Relaxed crystal structures

CaMnTc2O6 (Pmn21), relaxed in r2SCAN+U:
{"group": "Pmn2_1", "cell": {"a": 7.649, "b": 5.496, "c": 5.316}, "sites": [["Ca", "2a", 0, 0.8083, 0.99], ["Mn", "2a", 0, 0.3015, 0.5193], ["Tc", "4b", 0.2499, 0.7467, 0.5039], ["O", "2a", 0, 0.2176, 0.1282], ["O", "2a", 0, 0.6993, 0.4038], ["O", "4b", 0.1916, 0.0577, 0.6901], ["O", "4b", 0.1933, 0.5435, 0.8009]]}

CaMnTc2O6 (P21/m), relaxed in r2SCAN+U:
{"group": "P2_1/m", "cell": {"a": 5.447, "b": 7.704, "c": 5.332, "beta": 89.8}, "sites": [["Ca", "2e", 0.0536, 0.25, 0.9926], ["Mn", "2e", 0.5395, 0.25, 0.504], ["Tc", "2c", 0, 0, 0.5], ["Tc", "2b", 0.5, 0, 0], ["O", "2e", 0.481, 0.25, 0.1154], ["O", "2e", 0.9294, 0.25, 0.4144], ["O", "4f", 0.3089, 0.0659, 0.6883], ["O", "4f", 0.8089, 0.0359, 0.813]]}
